Relaxed crystal structures

TeSe3O (P1), relaxed in r2SCAN+rVV10:
{"group": "P1", "cell": {"a": 4.292, "b": 6.213, "c": 9.954, "alpha": 101.27, "beta": 98.02, "gamma": 95.71}, "sites": [["Te", "1a", 0, 0, 0], ["Te", "1a", 0.3267, 0.5529, 0.8576], ["Se", "1a", 0.1193, 0.5622, 0.3597], ["Se", "1a", 0.2708, 0.9002, 0.7171], ["Se", "1a", 0.2645, 0.2219, 0.4055], ["Se", "1a", 0.4219, 0.3339, 0.0748], ["Se", "1a", 0.8498, 0.7148, 0.5411], ["Se", "1a", 0.8767, 0.9728, 0.251], ["O", "1a", 0.3326, 0.8015, 0.0154], ["O", "1a", 0.7718, 0.6078, 0.887]]}

Na3TeF (Pm-3m), relaxed in r2SCAN+rVV10:
{"group": "Pm-3m", "cell": {"a": 4.64}, "sites": [["Na", "3c", 0, 0.5, 0.5], ["Te", "1a", 0, 0, 0], ["F", "1b", 0.5, 0.5, 0.5]]}

TlTeI3 (P1), relaxed in r2SCAN+rVV10:
{"group": "P1", "cell": {"a": 7.272, "b": 8.008, "c": 8.062, "alpha": 63.77, "beta": 78.52, "gamma": 84.19}, "sites": [["Tl", "1a", 0, 0, 0], ["Tl", "1a", 0.46, 0.3423, 0.3787], ["Te", "1a", 0.6942, 0.7324, 0.7057], ["Te", "1a", 0.8151, 0.401, 0.6343], ["I", "1a", 0.0386, 0.1173, 0.5162], ["I", "1a", 0.1244, 0.6594, 0.4384], ["I", "1a", 0.3323, 0.6325, 0.8953], ["I", "1a", 0.4868, 0.1426, 0.8444], ["I", "1a", 0.5815, 0.9243, 0.3373], ["I", "1a", 0.8617, 0.5647, 0.0611]]}

TlTeI3 (P21/c), relaxed in r2SCAN+rVV10:
{"group": "P2_1/c", "cell": {"a": 6.006, "b": 15.247, "c": 8.915, "beta": 99.12}, "sites": [["Tl", "4e", 0.7821, 0.143, 0.5944], ["Te", "4e", 0.2878, 0.0534, 0.1616], ["I", "4e", 0.3753, 0.2208, 0.2952], ["I", "4e", 0.6919, 0.9705, 0.3325], ["I", "4e", 0.8602, 0.1298, 0.993]]}
